Relaxed structures from a DFT study of these cases:
- bis(ethylcyclopentadienyl)ruthenium adsorbed on a full inhibitor layer of pyrrole (bound by pyrrole → C4H4N* + ½ H2; 4.0 per nm²) on bare Cu(111)
- the reaction Ru(EtCp)2 → C14H17Ru* + H* (by C-H scission; Ru(EtCp)2 = bis(ethylcyclopentadienyl)ruthenium) at a full inhibitor layer of pyrrole (bound by pyrrole → C4H4N* + ½ H2; 4.0 per nm²) on bare Cu(111)
- the reaction Ru(EtCp)2 → Ru(EtCp)* + EtCp* (Ru(EtCp)2 = bis(ethylcyclopentadienyl)ruthenium) at a full inhibitor layer of pyrrole (bound by pyrrole → C4H4N* + ½ H2; 4.0 per nm²) on bare Cu(111)
- bis(ethylcyclopentadienyl)ruthenium adsorbed on a full inhibitor layer of pyrrole (bound by pyrrole → C4H4N* + ½ H2; 4.0 per nm²), less one molecule per cell, on bare Cu(111)
- the reaction Ru(EtCp)2 → C14H17Ru* + H* (by C-H scission; Ru(EtCp)2 = bis(ethylcyclopentadienyl)ruthenium) at a full inhibitor layer of pyrrole (bound by pyrrole → C4H4N* + ½ H2; 4.0 per nm²), less one molecule per cell, on bare Cu(111)

They can include metastable forms and reference structures, such as a clean host or a free molecule. Learned potentials proposed many of the starting structures, and made any amorphous part.

A slab (C38Cu108H42N6Ru), relaxed in r2SCAN+rVV10 with the first 54 atoms held:
195
Lattice="13.0813 0 0 -6.5407 11.3288 0 0 0 30" pbc="T T F"
Cu 2.907 0 6
Cu 7.267 0 6
Cu 11.628 0 6
Cu 0.727 1.259 6
Cu 5.087 1.259 6
Cu 9.448 1.259 6
Cu -1.454 2.518 6
Cu 2.907 2.518 6
Cu 7.267 2.518 6
Cu 0.727 3.776 6
Cu 5.087 3.776 6
Cu 9.448 3.776 6
Cu -1.454 5.035 6
Cu 2.907 5.035 6
Cu 7.267 5.035 6
Cu -3.634 6.294 6
Cu 0.727 6.294 6
Cu 5.087 6.294 6
Cu -1.454 7.553 6
Cu 2.907 7.553 6
Cu 7.267 7.553 6
Cu -3.634 8.811 6
Cu 0.727 8.811 6
Cu 5.087 8.811 6
Cu -5.814 10.07 6
Cu -1.453 10.07 6
Cu 2.907 10.07 6
Cu 1.454 0 8.056
Cu 5.814 0 8.056
Cu 10.174 0 8.056
Cu -0.727 1.259 8.056
Cu 3.634 1.259 8.056
Cu 7.994 1.259 8.056
Cu 1.454 2.518 8.056
Cu 5.814 2.518 8.056
Cu 10.174 2.518 8.056
Cu -0.727 3.776 8.056
Cu 3.634 3.776 8.056
Cu 7.994 3.776 8.056
Cu -2.907 5.035 8.056
Cu 1.454 5.035 8.056
Cu 5.814 5.035 8.056
Cu -0.727 6.294 8.056
Cu 3.634 6.294 8.056
Cu 7.994 6.294 8.056
Cu -2.907 7.553 8.056
Cu 1.454 7.553 8.056
Cu 5.814 7.553 8.056
Cu -5.087 8.811 8.056
Cu -0.727 8.811 8.056
Cu 3.634 8.811 8.056
Cu -2.907 10.07 8.056
Cu 1.454 10.07 8.056
Cu 5.814 10.07 8.056
Cu 8.719 0.02 10.149
Cu 6.529 1.232 10.095
Cu 2.169 1.254 10.133
Cu 0.002 2.476 10.121
Cu 4.353 2.486 10.089
Cu 8.734 2.5 10.099
Cu 10.896 3.738 10.13
Cu 2.168 3.759 10.065
Cu 6.5 3.771 10.066
Cu -0.016 5.038 10.121
Cu 4.34 5.035 10.051
Cu 8.714 5.021 10.08
Cu -2.197 6.263 10.096
Cu 6.535 6.308 10.09
Cu 0.004 7.517 10.096
Cu 8.703 7.537 10.089
Cu 4.337 7.559 10.099
Cu -2.16 8.813 10.084
Cu 2.176 8.807 10.08
Cu 6.545 8.774 10.107
Cu -4.352 10.07 10.063
Cu -0.004 10.076 10.129
Cu 4.365 10.055 10.116
Cu -2.164 11.318 10.143
Cu 13.063 0.005 10.157
Cu 10.903 1.218 10.168
Cu 2.149 6.264 10.152
Cu 7.21 2.546 12.018
Cu -5.75 10.007 12.047
Cu 2.9 2.536 12.141
Cu 0.728 3.773 12.061
Cu 5.055 3.799 12.134
Cu 9.356 3.842 12.135
Cu 2.912 5.006 12.144
Cu 7.198 5.011 12.051
Cu -3.632 6.293 12.122
Cu 5.056 6.273 12.07
Cu -1.485 7.513 12.069
Cu 2.892 7.517 12.135
Cu 5.155 8.715 12.129
Cu -3.612 8.802 12.055
Cu 0.702 8.767 12.064
Cu 2.848 10.02 12.083
Cu -3.61 11.289 12.119
Cu 7.278 0.03 12.184
Cu 5.052 1.287 12.183
Cu 9.455 1.319 12.238
Cu -1.376 2.485 12.152
Cu -1.482 5.004 12.159
Cu -1.466 9.994 12.238
Cu 0.794 1.205 12.292
Cu 0.705 6.27 12.305
Cu 7.311 7.479 12.253
Cu 5.105 11.226 12.254
H 3.643 3.767 13.114
N 4.545 10.284 13.989
N 9.844 2.121 14.107
N 7.747 7.016 14.126
N 6.836 0.166 14.175
N 1.19 1.141 14.217
N 0.606 6.315 14.247
C 3.187 10.085 14.197
H 2.506 10.928 14.206
C 5.92 1.197 14.296
C 11.189 2.388 14.3
C 9.202 3.333 14.281
H 11.892 1.571 14.41
H 6.257 2.224 14.363
H 8.125 3.382 14.37
H 6.225 9.024 14.439
C 5.151 9.101 14.359
C -0.425 10.341 14.381
H -1.24 7.36 14.543
H -3.816 8.463 14.487
H 0.076 9.386 14.479
C 4.635 0.71 14.577
C -1.687 3.749 14.603
C 10.12 4.358 14.586
H 6.301 5.504 14.558
H -5.252 10.36 14.553
C -1.778 10.623 14.63
H 1.293 3.226 14.677
C 2.951 8.801 14.733
H 3.76 1.292 14.832
H 2.407 5.29 14.756
C 4.199 8.177 14.83
H -0.755 4.216 14.889
H 9.875 5.376 14.86
C 8.61 7.723 14.926
H -2.539 9.931 14.95
C 1.365 0.018 14.987
C 1.377 2.215 15.048
C 7.066 6.16 14.957
C -0.372 6.907 15.008
C 1.523 5.794 15.122
H 2.003 8.394 15.056
H 4.414 7.192 15.214
H 9.817 0.834 15.927
C 8.475 7.337 16.248
C 1.656 0.37 16.296
C 1.657 1.786 16.336
C 7.483 6.327 16.267
C 1.139 6.05 16.428
C -0.081 6.768 16.355
H 5.75 11.265 16.467
C 10.071 0.054 16.629
H 7.963 1.705 16.728
C 4.828 10.908 16.911
H 6.492 0.808 17.085
H 10.807 3.594 17.134
H 7.108 5.792 17.129
H -4.058 7.741 17.087
H -4.68 11.012 17.106
H 1.867 2.425 17.182
H -0.68 7.135 17.175
H 1.677 5.759 17.319
C 7.405 1.223 17.53
C 2.613 10.692 17.521
H 9.176 3.664 17.772
H -2.811 5.885 17.86
C 4.744 9.905 17.927
C 10.23 3.741 18.05
C 8.164 0.117 18.176
H 7.094 1.977 18.255
H 5.591 9.378 18.341
C 3.396 9.744 18.309
H -0.375 2.211 18.515
C -2.567 5.135 18.611
Ru 10.416 0.496 18.722
H -1.51 5.24 18.866
C 10.581 2.671 19.027
H 1.159 10.98 19.042
H 3.002 9.068 19.052
C 11.862 2.046 19.171
H 9.921 5.329 19.508
C 9.748 2.111 20.048
H 8.701 2.345 20.181
C 11.807 1.124 20.266
H 12.614 0.491 20.603
C 10.489 1.165 20.817
H 10.125 0.592 21.655

A slab (C24Cu108H24N6), relaxed in r2SCAN+rVV10 with the first 54 atoms held:
162
Lattice="13.0813 0 0 -6.5407 11.3288 0 0 0 25" pbc="T T F"
Cu 2.907 0 6
Cu 7.267 0 6
Cu 11.628 0 6
Cu 0.727 1.259 6
Cu 5.087 1.259 6
Cu 9.448 1.259 6
Cu -1.454 2.518 6
Cu 2.907 2.518 6
Cu 7.267 2.518 6
Cu 0.727 3.776 6
Cu 5.087 3.776 6
Cu 9.448 3.776 6
Cu -1.454 5.035 6
Cu 2.907 5.035 6
Cu 7.267 5.035 6
Cu -3.634 6.294 6
Cu 0.727 6.294 6
Cu 5.087 6.294 6
Cu -1.454 7.553 6
Cu 2.907 7.553 6
Cu 7.267 7.553 6
Cu -3.634 8.811 6
Cu 0.727 8.811 6
Cu 5.087 8.811 6
Cu -5.814 10.07 6
Cu -1.453 10.07 6
Cu 2.907 10.07 6
Cu 1.454 0 8.056
Cu 5.814 0 8.056
Cu 10.174 0 8.056
Cu -0.727 1.259 8.056
Cu 3.634 1.259 8.056
Cu 7.994 1.259 8.056
Cu 1.454 2.518 8.056
Cu 5.814 2.518 8.056
Cu 10.174 2.518 8.056
Cu -0.727 3.776 8.056
Cu 3.634 3.776 8.056
Cu 7.994 3.776 8.056
Cu -2.907 5.035 8.056
Cu 1.454 5.035 8.056
Cu 5.814 5.035 8.056
Cu -0.727 6.294 8.056
Cu 3.634 6.294 8.056
Cu 7.994 6.294 8.056
Cu -2.907 7.553 8.056
Cu 1.454 7.553 8.056
Cu 5.814 7.553 8.056
Cu -5.087 8.811 8.056
Cu -0.727 8.811 8.056
Cu 3.634 8.811 8.056
Cu -2.907 10.07 8.056
Cu 1.454 10.07 8.056
Cu 5.814 10.07 8.056
Cu 6.52 3.756 10.047
Cu 13.054 0.004 10.135
Cu 2.17 1.243 10.096
Cu 6.527 1.223 10.103
Cu -0.003 2.486 10.112
Cu 4.352 2.48 10.102
Cu 8.732 2.493 10.107
Cu 10.895 3.739 10.133
Cu 2.166 3.761 10.072
Cu -0.026 5.042 10.119
Cu 4.339 5.031 10.056
Cu 8.716 5.022 10.095
Cu -2.222 6.257 10.132
Cu 2.145 6.294 10.129
Cu 6.53 6.303 10.081
Cu -0.002 7.522 10.092
Cu 8.717 7.531 10.081
Cu 4.334 7.554 10.102
Cu -2.157 8.814 10.08
Cu 2.181 8.813 10.106
Cu 6.543 8.774 10.092
Cu -4.353 10.075 10.062
Cu -0.005 10.074 10.124
Cu 4.361 10.053 10.132
Cu 8.727 0.013 10.157
Cu 10.902 1.219 10.169
Cu -2.166 11.32 10.159
Cu 7.207 2.533 12.034
Cu 7.178 4.987 12.032
Cu -3.613 8.828 12.029
Cu -5.762 10.013 12.033
Cu 2.894 2.543 12.109
Cu 0.736 3.789 12.066
Cu 5.043 3.791 12.088
Cu 9.357 3.827 12.137
Cu 2.911 5.013 12.086
Cu 5.049 6.245 12.081
Cu -1.497 7.52 12.068
Cu 5.162 8.694 12.126
Cu 0.697 8.77 12.069
Cu 2.862 10.032 12.141
Cu -3.622 11.312 12.143
Cu 7.297 0.014 12.174
Cu 0.776 1.209 12.197
Cu 5.037 1.318 12.225
Cu -1.362 2.488 12.154
Cu -1.495 5.005 12.187
Cu 9.405 6.294 12.234
Cu 2.902 7.528 12.176
Cu 7.302 7.504 12.18
Cu -1.471 10.011 12.242
Cu 9.466 1.302 12.252
Cu 0.704 6.277 12.255
Cu 5.114 11.219 12.268
N 8.118 6.902 13.923
N 1.356 1.172 14.045
N 6.877 0.087 14.141
N 9.919 2.11 14.064
N 4.675 10.326 14.061
N 0.666 6.314 14.173
C 6.033 1.173 14.265
C 11.273 2.314 14.273
C 9.324 3.341 14.255
H 6.642 5.399 14.35
H -3.504 8.406 14.335
C 5.233 9.077 14.268
C 3.317 10.171 14.271
C -0.459 10.305 14.311
H 11.929 1.466 14.423
H 6.442 2.168 14.386
H 1.539 3.279 14.412
H 8.254 3.418 14.389
H 6.3 8.961 14.407
H 2.682 11.038 14.392
C 4.706 0.769 14.495
H -1.219 7.269 14.53
H -0.016 9.326 14.454
H -5.259 10.412 14.506
C -1.8 10.672 14.527
C -1.552 3.665 14.598
C 10.283 4.323 14.588
H 2.517 5.346 14.629
C 4.237 8.139 14.615
C 3.014 8.836 14.619
H 3.876 1.394 14.797
C 1.58 2.283 14.83
C 7.358 6.101 14.762
C -4.199 7.695 14.761
C 1.424 0.085 14.885
H -0.609 4.08 14.925
H -3.002 5.334 14.909
H 4.409 7.12 14.927
H 2.061 8.447 14.948
H -2.604 10.046 14.875
C 1.618 5.805 15.022
C -0.325 6.842 14.969
C 1.771 1.906 16.146
C 7.638 6.383 16.08
C 8.621 7.403 16.081
C 1.673 0.495 16.181
C 1.242 6.006 16.337
C -0.007 6.672 16.303
H 7.191 5.912 16.942
H -4 7.865 16.942
H 1.938 2.572 16.978
H -4.78 11.184 17.045
H -0.606 6.978 17.147
H 1.8 5.714 17.214

A slab (C38Cu108H42N6Ru), relaxed in r2SCAN+rVV10 with the first 54 atoms held:
195
Lattice="13.0813 0 0 -6.5407 11.3288 0 0 0 30" pbc="T T F"
Cu 2.907 0 6
Cu 7.267 0 6
Cu 11.628 0 6
Cu 0.727 1.259 6
Cu 5.087 1.259 6
Cu 9.448 1.259 6
Cu -1.454 2.518 6
Cu 2.907 2.518 6
Cu 7.267 2.518 6
Cu 0.727 3.776 6
Cu 5.087 3.776 6
Cu 9.448 3.776 6
Cu -1.454 5.035 6
Cu 2.907 5.035 6
Cu 7.267 5.035 6
Cu -3.634 6.294 6
Cu 0.727 6.294 6
Cu 5.087 6.294 6
Cu -1.454 7.553 6
Cu 2.907 7.553 6
Cu 7.267 7.553 6
Cu -3.634 8.811 6
Cu 0.727 8.811 6
Cu 5.087 8.811 6
Cu -5.814 10.07 6
Cu -1.453 10.07 6
Cu 2.907 10.07 6
Cu 1.454 0 8.056
Cu 5.814 0 8.056
Cu 10.174 0 8.056
Cu -0.727 1.259 8.056
Cu 3.634 1.259 8.056
Cu 7.994 1.259 8.056
Cu 1.454 2.518 8.056
Cu 5.814 2.518 8.056
Cu 10.174 2.518 8.056
Cu -0.727 3.776 8.056
Cu 3.634 3.776 8.056
Cu 7.994 3.776 8.056
Cu -2.907 5.035 8.056
Cu 1.454 5.035 8.056
Cu 5.814 5.035 8.056
Cu -0.727 6.294 8.056
Cu 3.634 6.294 8.056
Cu 7.994 6.294 8.056
Cu -2.907 7.553 8.056
Cu 1.454 7.553 8.056
Cu 5.814 7.553 8.056
Cu -5.087 8.811 8.056
Cu -0.727 8.811 8.056
Cu 3.634 8.811 8.056
Cu -2.907 10.07 8.056
Cu 1.454 10.07 8.056
Cu 5.814 10.07 8.056
Cu 8.714 0.001 10.079
Cu 2.17 1.24 10.097
Cu 6.534 1.253 10.068
Cu 10.896 1.255 10.095
Cu -0.012 2.465 10.134
Cu 4.359 2.511 10.06
Cu 8.704 2.52 10.106
Cu 10.912 3.74 10.115
Cu 2.172 3.782 10.085
Cu 6.541 3.751 10.096
Cu 0.003 5.035 10.089
Cu 4.323 5.029 10.126
Cu 8.729 5.035 10.116
Cu -2.208 6.278 10.098
Cu 2.183 6.281 10.115
Cu 6.529 6.275 10.072
Cu 0.025 7.535 10.133
Cu 8.725 7.517 10.096
Cu 4.354 7.56 10.12
Cu -2.172 8.807 10.089
Cu 2.145 8.804 10.11
Cu 6.51 8.79 10.102
Cu 4.356 10.04 10.099
Cu -4.365 10.066 10.094
Cu -0.024 10.061 10.149
Cu 6.538 11.32 10.105
Cu -2.204 11.291 10.157
Cu 2.932 2.544 12.043
Cu 0.714 3.712 12.048
Cu 7.265 0.042 12.091
Cu 5.066 1.282 12.055
Cu 9.458 1.261 12.1
Cu 5.081 3.781 12.12
Cu 9.44 3.775 12.115
Cu -1.43 5.027 12.078
Cu 7.239 5.017 12.088
Cu 5.096 6.273 12.108
Cu -1.438 7.523 12.052
Cu 7.263 7.512 12.074
Cu 2.893 7.596 12.1
Cu -3.646 8.788 12.054
Cu 7.239 10.002 12.074
Cu 2.86 10.093 12.088
Cu 5.067 11.301 12.079
Cu 2.913 0.011 12.218
Cu 0.755 1.187 12.238
Cu 7.259 2.527 12.224
Cu 11.629 2.489 12.239
Cu 0.75 6.274 12.214
Cu 2.913 5.019 12.255
Cu -3.619 6.274 12.26
Cu 0.7 8.843 12.258
Cu 5.066 8.805 12.266
Cu -1.484 10.049 12.285
N 1.937 0.388 13.919
H 6.856 0.474 13.882
N 1.963 5.594 13.91
C 7.028 1.552 14.03
N 11.533 2.313 14.14
N 9.468 6.205 14.181
N 4.958 8.926 14.182
H 0.451 4.08 14.272
H -2.45 8.792 14.308
H -5.148 9.659 14.293
H 12.185 0.286 14.439
H 2.386 2.434 14.41
H 3.321 7.183 14.436
H 0.098 7.821 14.416
C -1.551 9.385 14.419
H 7.417 5.724 14.483
H 3.356 10.309 14.471
H 4.865 2.074 14.564
C 0.963 4.962 14.64
C -0.213 8.849 14.552
H -2.234 4.268 14.669
H -1.58 6.606 14.683
C 2.469 6.587 14.737
H 6.519 7.566 14.71
C -4.964 10.639 14.72
H 9.169 1.418 14.826
C 2.121 1.454 14.787
C 5.919 2.195 14.787
C 11.79 1.187 14.888
C 8.166 1.814 14.936
C 4.016 9.583 14.93
C 11.129 3.288 15.016
C 8.352 5.998 14.952
C -2.587 6.48 15.046
C 5.679 8.148 15.054
C -1.529 10.613 15.097
C 0.504 9.788 15.283
H -2.35 11.292 15.27
H 3.71 4.033 15.41
H 1.536 9.745 15.593
N -0.297 10.842 15.612
C 6.432 3.17 15.666
C 7.845 2.919 15.76
H 5.819 5.192 15.765
C 0.837 5.551 15.882
C 1.8 6.583 15.943
C -5.008 11.017 16.04
C 1.876 1.062 16.084
C 11.561 1.445 16.225
C 11.149 2.796 16.309
H 8.55 3.497 16.335
C 5.657 4.264 16.329
C 8.658 6.16 16.291
C 5.205 8.311 16.342
C 4.137 9.236 16.263
C 4.161 4 16.404
C -3.041 6.461 16.35
H 0.136 5.247 16.644
Ru 6.842 1.242 16.703
H 3.95 3.019 16.835
H 2.005 7.244 16.771
H -5.279 10.376 16.866
H 11.719 0.745 17.031
H 1.895 1.704 16.951
H 3.663 4.767 16.996
H 7.972 6.073 17.12
H 3.55 9.63 17.081
H 10.902 3.357 17.199
H -2.445 6.633 17.233
H 5.598 7.839 17.23
H 6.075 4.45 17.323
H -1.295 9.143 17.383
H -2.638 11.265 17.742
H 0.933 10.154 18.162
H -2.741 8.884 18.344
C -1.772 9.384 18.334
C 0.665 11.183 18.35
H 9.191 0.881 18.365
C 5.853 0.352 18.482
C 8.116 0.936 18.451
C -1.958 10.885 18.51
C 7.341 2.126 18.641
C 5.961 1.759 18.655
H 7.737 3.125 18.747
H 5.128 2.438 18.772
H -1.164 8.962 19.139
H -2.452 11.078 19.47

A slab (C34Cu108H38N5Ru), relaxed in r2SCAN+rVV10 with the first 54 atoms held:
186
Lattice="13.0813 0 0 -6.5407 11.3288 0 0 0 27.5" pbc="T T F"
Cu 2.907 0 6
Cu 7.267 0 6
Cu 11.628 0 6
Cu 0.727 1.259 6
Cu 5.087 1.259 6
Cu 9.448 1.259 6
Cu -1.454 2.518 6
Cu 2.907 2.518 6
Cu 7.267 2.518 6
Cu 0.727 3.776 6
Cu 5.087 3.776 6
Cu 9.448 3.776 6
Cu -1.454 5.035 6
Cu 2.907 5.035 6
Cu 7.267 5.035 6
Cu -3.634 6.294 6
Cu 0.727 6.294 6
Cu 5.087 6.294 6
Cu -1.454 7.553 6
Cu 2.907 7.553 6
Cu 7.267 7.553 6
Cu -3.634 8.811 6
Cu 0.727 8.811 6
Cu 5.087 8.811 6
Cu -5.814 10.07 6
Cu -1.453 10.07 6
Cu 2.907 10.07 6
Cu 1.454 0 8.055
Cu 5.814 0 8.055
Cu 10.174 0 8.055
Cu -0.727 1.259 8.055
Cu 3.634 1.259 8.055
Cu 7.994 1.259 8.055
Cu 1.454 2.518 8.055
Cu 5.814 2.518 8.055
Cu 10.174 2.518 8.055
Cu -0.727 3.776 8.055
Cu 3.634 3.776 8.055
Cu 7.994 3.776 8.055
Cu -2.907 5.035 8.055
Cu 1.454 5.035 8.055
Cu 5.814 5.035 8.055
Cu -0.727 6.294 8.055
Cu 3.634 6.294 8.055
Cu 7.994 6.294 8.055
Cu -2.907 7.553 8.055
Cu 1.454 7.553 8.055
Cu 5.814 7.553 8.055
Cu -5.087 8.811 8.055
Cu -0.727 8.811 8.055
Cu 3.634 8.811 8.055
Cu -2.907 10.07 8.055
Cu 1.454 10.07 8.055
Cu 5.814 10.07 8.055
Cu 2.184 1.239 10.077
Cu 6.528 1.227 10.105
Cu -0.012 2.505 10.082
Cu 4.36 2.487 10.095
Cu 8.73 2.496 10.106
Cu 10.89 3.745 10.134
Cu 2.167 3.766 10.071
Cu 6.522 3.768 10.056
Cu -0.017 5.036 10.138
Cu 4.338 5.033 10.058
Cu 8.71 5.024 10.088
Cu -2.201 6.258 10.11
Cu 2.148 6.293 10.131
Cu 6.531 6.305 10.09
Cu 0.002 7.522 10.094
Cu 8.709 7.535 10.086
Cu 4.341 7.558 10.102
Cu -2.161 8.813 10.086
Cu 2.181 8.816 10.105
Cu 6.545 8.773 10.113
Cu -4.356 10.065 10.066
Cu -0.005 10.075 10.127
Cu 4.357 10.05 10.14
Cu -2.159 11.316 10.15
Cu 6.501 11.311 10.109
Cu 8.724 0.014 10.163
Cu 10.9 1.223 10.162
Cu 7.202 2.542 12.032
Cu 0.766 1.216 12.09
Cu -1.347 2.483 12.144
Cu 2.875 2.515 12.103
Cu 0.757 3.75 12.096
Cu 5.039 3.79 12.089
Cu 9.348 3.84 12.133
Cu 2.907 4.999 12.095
Cu 7.187 5.006 12.064
Cu 5.038 6.244 12.079
Cu 9.44 6.298 12.149
Cu -1.491 7.516 12.068
Cu 5.156 8.702 12.145
Cu -3.623 8.816 12.052
Cu 0.7 8.772 12.069
Cu -5.758 10.045 12.063
Cu -3.64 11.314 12.126
Cu 7.286 0.025 12.187
Cu 5.024 1.315 12.216
Cu 9.463 1.312 12.247
Cu -1.481 4.996 12.198
Cu 2.901 7.531 12.163
Cu 7.303 7.492 12.214
Cu -1.478 10.004 12.238
Cu 2.858 10.038 12.15
Cu 0.712 6.271 12.265
Cu 5.119 11.247 12.261
N 7.791 6.979 14.046
N 9.908 2.137 14.066
N 4.655 10.428 14.082
N 6.835 0.109 14.158
C 11.258 2.401 14.237
C 9.269 3.347 14.243
N 0.661 6.282 14.188
C 5.955 1.167 14.28
C 5.277 9.208 14.272
C 3.307 10.201 14.297
C -0.466 10.302 14.319
H 11.932 1.58 14.442
H 6.328 2.176 14.4
H 8.198 3.389 14.39
H -3.771 8.42 14.438
H 6.353 9.15 14.388
H 2.624 11.034 14.405
H 0.529 0.209 14.462
C 4.642 0.717 14.502
C -1.613 3.77 14.525
C 10.194 4.378 14.525
H 6.354 5.446 14.456
H 0.01 9.337 14.453
C -1.82 10.622 14.529
H 2.426 5.154 14.627
H -1.161 7.346 14.557
C 4.334 8.216 14.616
C 3.077 8.851 14.637
H 3.786 1.313 14.782
H -0.686 4.225 14.846
H 9.953 5.388 14.83
C 7.142 6.074 14.857
H 4.559 7.203 14.914
C -4.394 7.641 14.855
H -2.604 9.959 14.856
H 1.122 2.813 14.989
C 1.556 5.661 15.027
C -0.307 6.837 14.99
H 2.143 8.407 14.955
C 1.14 0.579 15.278
C 1.439 1.951 15.56
C 7.613 6.166 16.153
C 8.606 7.172 16.153
C 1.163 5.821 16.344
C -0.034 6.576 16.321
H -4.823 10.024 16.346
C -4.773 11.103 16.277
H 10.614 0.773 16.406
C 2.253 1.985 16.735
H 5.092 9.528 16.91
H 7.279 5.582 16.998
H -3.888 7.51 16.995
C 2.463 0.639 17.185
Ru 0.32 1.091 17.22
H 2.64 2.879 17.2
H 1.677 5.445 17.217
H -0.628 6.885 17.168
C 11.224 0.953 17.28
H -1.714 3.189 17.352
C 11.62 2.23 17.78
H -2.208 11.316 17.927
C 5.027 9.794 17.968
H 2.857 9.856 17.988
C 5.245 11.265 18.117
C 3.328 0.19 18.319
H 3.531 8.274 18.385
C 3.669 9.35 18.515
H 5.833 9.256 18.474
H -3.594 10.562 18.689
C -0.654 2.014 18.939
H 3.872 2.129 19.132
C 12.523 0.603 19.15
C 3.424 1.19 19.463
H -0.2 2.783 19.546
H 3.576 9.583 19.578
H -0.018 0.113 19.947
H 2.432 1.415 19.86
H 4.042 0.799 20.272

A slab (C34Cu108H38N5Ru), relaxed in r2SCAN+rVV10 with the first 54 atoms held:
186
Lattice="13.0813 0 0 -6.5407 11.3288 0 0 0 27.5" pbc="T T F"
Cu 2.907 0 6
Cu 7.267 0 6
Cu 11.628 0 6
Cu 0.727 1.259 6
Cu 5.087 1.259 6
Cu 9.448 1.259 6
Cu -1.454 2.518 6
Cu 2.907 2.518 6
Cu 7.267 2.518 6
Cu 0.727 3.776 6
Cu 5.087 3.776 6
Cu 9.448 3.776 6
Cu -1.454 5.035 6
Cu 2.907 5.035 6
Cu 7.267 5.035 6
Cu -3.634 6.294 6
Cu 0.727 6.294 6
Cu 5.087 6.294 6
Cu -1.454 7.553 6
Cu 2.907 7.553 6
Cu 7.267 7.553 6
Cu -3.634 8.811 6
Cu 0.727 8.811 6
Cu 5.087 8.811 6
Cu -5.814 10.07 6
Cu -1.453 10.07 6
Cu 2.907 10.07 6
Cu 1.454 0 8.055
Cu 5.814 0 8.055
Cu 10.174 0 8.055
Cu -0.727 1.259 8.055
Cu 3.634 1.259 8.055
Cu 7.994 1.259 8.055
Cu 1.454 2.518 8.055
Cu 5.814 2.518 8.055
Cu 10.174 2.518 8.055
Cu -0.727 3.776 8.055
Cu 3.634 3.776 8.055
Cu 7.994 3.776 8.055
Cu -2.907 5.035 8.055
Cu 1.454 5.035 8.055
Cu 5.814 5.035 8.055
Cu -0.727 6.294 8.055
Cu 3.634 6.294 8.055
Cu 7.994 6.294 8.055
Cu -2.907 7.553 8.055
Cu 1.454 7.553 8.055
Cu 5.814 7.553 8.055
Cu -5.087 8.811 8.055
Cu -0.727 8.811 8.055
Cu 3.634 8.811 8.055
Cu -2.907 10.07 8.055
Cu 1.454 10.07 8.055
Cu 5.814 10.07 8.055
Cu 8.727 7.538 10.05
Cu 2.179 1.234 10.076
Cu 6.527 1.224 10.101
Cu -0.015 2.505 10.087
Cu 4.357 2.481 10.08
Cu 8.732 2.496 10.103
Cu 10.883 3.747 10.137
Cu 2.172 3.767 10.066
Cu 6.528 3.78 10.072
Cu -0.01 5.033 10.135
Cu 8.68 5.02 10.113
Cu 4.353 5.055 10.088
Cu -2.185 6.251 10.081
Cu 2.146 6.293 10.122
Cu 6.523 6.287 10.095
Cu 0.002 7.522 10.098
Cu -2.165 8.809 10.088
Cu 2.186 8.811 10.102
Cu 6.522 8.805 10.069
Cu -4.354 10.06 10.072
Cu -0.004 10.072 10.127
Cu 4.35 10.051 10.136
Cu -2.164 11.306 10.14
Cu 6.498 11.315 10.116
Cu 8.721 0.014 10.165
Cu 10.897 1.224 10.166
Cu 4.362 7.533 10.16
Cu 7.209 2.529 12.021
Cu 5.023 3.734 12.037
Cu 7.327 7.569 12.033
Cu 0.761 1.217 12.101
Cu 2.867 2.505 12.091
Cu 0.757 3.749 12.096
Cu 9.341 3.854 12.143
Cu 2.905 5.004 12.078
Cu 9.437 6.309 12.089
Cu -1.494 7.502 12.065
Cu -3.64 8.785 12.096
Cu 0.709 8.766 12.071
Cu 2.86 10.031 12.146
Cu -5.757 10.053 12.077
Cu -3.644 11.303 12.123
Cu 7.286 0.015 12.192
Cu 5.026 1.281 12.196
Cu 9.453 1.322 12.246
Cu -1.359 2.493 12.155
Cu -1.482 5.002 12.177
Cu 7.187 5.04 12.19
Cu 2.907 7.519 12.157
Cu 5.174 8.735 12.158
Cu -1.489 9.976 12.216
Cu 0.711 6.268 12.27
Cu 5.089 6.266 12.263
Cu 5.119 11.258 12.265
N 6.138 5.568 13.932
N 4.616 10.389 14.041
N 9.855 2.158 14.067
N 6.804 0.046 14.163
N 0.638 6.275 14.193
C 5.895 1.082 14.267
C 11.206 2.405 14.26
C 9.223 3.37 14.272
H 4.708 4.009 14.329
C 5.224 9.183 14.336
C -0.472 10.219 14.286
C 3.264 10.193 14.279
C 4.585 0.595 14.432
H 11.874 1.571 14.432
H 6.24 2.097 14.421
H 8.149 3.419 14.408
H 7.644 7.033 14.384
H 6.302 9.127 14.422
H 0.024 9.265 14.423
C -1.844 10.499 14.449
H 2.597 11.043 14.357
H -1.193 7.322 14.549
C -1.654 3.76 14.592
C 10.161 4.375 14.595
H 2.423 5.184 14.643
H 3.709 1.169 14.694
C 5.496 4.635 14.735
H -2.62 9.805 14.737
H 0.406 0.146 14.813
H 1.002 2.799 14.826
C 7.016 6.237 14.77
C 4.277 8.241 14.789
C 3.032 8.884 14.753
H -0.723 4.204 14.916
H 9.93 5.388 14.889
C 1.538 5.668 15.036
C -0.341 6.818 14.99
H 4.486 7.244 15.147
H 2.091 8.472 15.093
C 1.115 0.642 15.461
C 1.42 2.041 15.473
C 5.96 4.712 16.03
C 6.938 5.737 16.051
H 10.466 0.752 16.233
C -0.069 6.563 16.323
C 1.138 5.825 16.352
C 1.916 0.012 16.462
C 2.409 2.264 16.48
H 2.859 3.217 16.721
H -4.625 10.286 16.694
H 5.628 4.111 16.863
H 7.51 6.072 16.903
C 2.724 1.011 17.099
H 4.413 10.617 17.061
C 10.588 0.307 17.221
H -1.769 3.178 17.242
H 1.655 5.457 17.225
H -0.667 6.869 17.168
H 1.967 11.033 17.323
Ru 0.609 1.473 17.416
H 4.751 0.674 17.599
C 9.228 0.268 17.921
C -1.257 2.501 17.909
C 11.606 1.088 17.986
C 3.791 0.786 18.121
H 8.835 1.277 18.062
H -2.983 9.977 18.418
H 3.882 1.684 18.738
C -0.256 2.86 18.861
H 2.761 11.125 18.903
C 12.482 0.582 18.998
H 0.114 3.857 19.044
C -2.986 10.897 19.005
H 6.007 10.878 19.308
C 0.151 1.671 19.538
H -3.951 10.97 19.509
H -2.205 10.806 19.76
H 0.882 1.611 20.33
